Relaxed surfaces of Hf4SiC2 (Cmcm)

Miller indices refer to the conventional cell with roughly a = 3.4 Å, b = 11.1 Å, c = 11.6 Å. A slab's termination, or an adsorbate's site, needn't be the most stable one. Unless it was free, the lattice is the bulk crystal's, which may come from another functional.

A (130) slab with CO added as an adsorbate (13 C, 24 Hf, 1 O and 6 Si atoms), relaxed in r2SCAN with the first 22 atoms held:
44
Lattice="7.5118 0 0 0 11.524 0 0 0 21.6077" pbc="T T F"
Si 7.291 8.643 6.039
Hf 2.362 8.643 6.489
Hf 5.138 7.026 6.697
Hf 5.138 10.26 6.697
C 2.965 6.525 6.877
C 2.965 10.761 6.877
C 5.889 0.708 7.226
C 5.889 5.054 7.226
Hf 0.65 5.845 7.211
Hf 0.65 11.441 7.211
Si 1.547 2.881 7.396
Hf 3.715 1.224 7.622
Hf 3.715 4.538 7.622
Hf 6.45 2.881 7.671
Hf 0.103 8.643 8.796
Si 5.006 8.643 8.839
Hf 2.831 7.057 9.147
Hf 2.831 10.229 9.147
C 0.617 6.467 9.317
C 0.617 10.819 9.317
Hf 5.906 0 9.554
Hf 5.906 5.762 9.554
C 3.696 0.72 9.812
C 3.651 5.055 9.801
Hf 1.493 1.301 9.98
Hf 1.456 4.448 9.963
Si 6.798 2.842 10.325
Hf 4.216 2.922 10.521
Hf 5.367 8.637 11.416
Hf 0.564 6.95 11.485
Hf 0.607 10.255 11.454
C 5.946 6.506 11.746
Si 2.752 8.621 11.693
C 5.956 10.776 11.843
Hf 3.638 0.016 11.906
Hf 3.594 5.736 11.942
C 1.382 0.707 12.226
C 1.254 4.984 12.222
Hf 6.779 1.168 12.432
Hf 6.445 4.496 12.511
Hf 1.982 2.917 12.675
C 4.149 3.787 12.827
Si 4.508 2.067 13.391
O 4.656 4.894 13.615

A (130) slab with CO added as an adsorbate (13 C, 24 Hf, 1 O and 6 Si atoms), relaxed in r2SCAN with the first 22 atoms held:
44
Lattice="7.5118 0 0 0 11.524 0 0 0 21.6077" pbc="T T F"
Si 7.291 8.643 6.039
Hf 2.362 8.643 6.489
Hf 5.138 7.026 6.697
Hf 5.138 10.26 6.697
C 2.965 6.525 6.877
C 2.965 10.761 6.877
C 5.889 0.708 7.226
C 5.889 5.054 7.226
Hf 0.65 5.845 7.211
Hf 0.65 11.441 7.211
Si 1.547 2.881 7.396
Hf 3.715 1.224 7.622
Hf 3.715 4.538 7.622
Hf 6.45 2.881 7.671
Hf 0.103 8.643 8.796
Si 5.006 8.643 8.839
Hf 2.831 7.057 9.147
Hf 2.831 10.229 9.147
C 0.617 6.467 9.317
C 0.617 10.819 9.317
Hf 5.906 0 9.554
Hf 5.906 5.762 9.554
C 3.682 0.706 9.804
C 3.683 5.058 9.8
Hf 1.471 1.293 9.957
Hf 1.469 4.466 9.958
Hf 4.203 2.881 10.284
Si 6.814 2.868 10.303
Hf 5.34 8.644 11.438
Hf 0.567 6.98 11.483
Hf 0.574 10.296 11.472
Si 2.734 8.648 11.703
C 5.902 10.8 11.847
Hf 3.653 0.097 11.901
Hf 3.666 5.653 11.906
C 5.899 6.506 11.855
C 1.331 0.753 12.17
C 1.373 5.025 12.173
Hf 6.693 1.224 12.541
Hf 6.704 4.487 12.494
Hf 1.815 2.897 12.715
Si 4.423 2.957 12.952
C 7.164 3.019 13.933
O 7.306 1.948 14.575

A (130) slab (12 C, 24 Hf and 6 Si atoms), relaxed in r2SCAN with the first 22 atoms held:
42
Lattice="7.5118 0 0 0 11.524 0 0 0 21.6077" pbc="T T F"
Si 7.291 8.643 6.039
Hf 2.362 8.643 6.489
Hf 5.138 7.026 6.697
Hf 5.138 10.26 6.697
C 2.965 6.525 6.877
C 2.965 10.761 6.877
C 5.889 0.708 7.226
C 5.889 5.054 7.226
Hf 0.65 5.845 7.211
Hf 0.65 11.441 7.211
Si 1.547 2.881 7.396
Hf 3.715 1.224 7.622
Hf 3.715 4.538 7.622
Hf 6.45 2.881 7.671
Hf 0.103 8.643 8.796
Si 5.006 8.643 8.839
Hf 2.831 7.057 9.147
Hf 2.831 10.229 9.147
C 0.617 6.467 9.317
C 0.617 10.819 9.317
Hf 5.906 0 9.554
Hf 5.906 5.762 9.554
C 3.683 0.705 9.791
C 3.683 5.058 9.791
Hf 1.47 1.297 9.96
Hf 1.471 4.467 9.962
Hf 4.199 2.88 10.311
Si 6.807 2.885 10.268
Hf 5.364 8.645 11.438
Hf 0.587 6.986 11.487
Hf 0.585 10.303 11.486
Si 2.755 8.645 11.71
Hf 3.649 0.084 11.897
Hf 3.654 5.678 11.898
C 5.926 6.472 11.887
C 5.924 10.818 11.884
C 1.334 0.766 12.231
C 1.339 5.001 12.232
Hf 6.673 1.268 12.407
Hf 6.678 4.5 12.413
Hf 1.941 2.882 12.619
Si 4.522 2.882 13.07
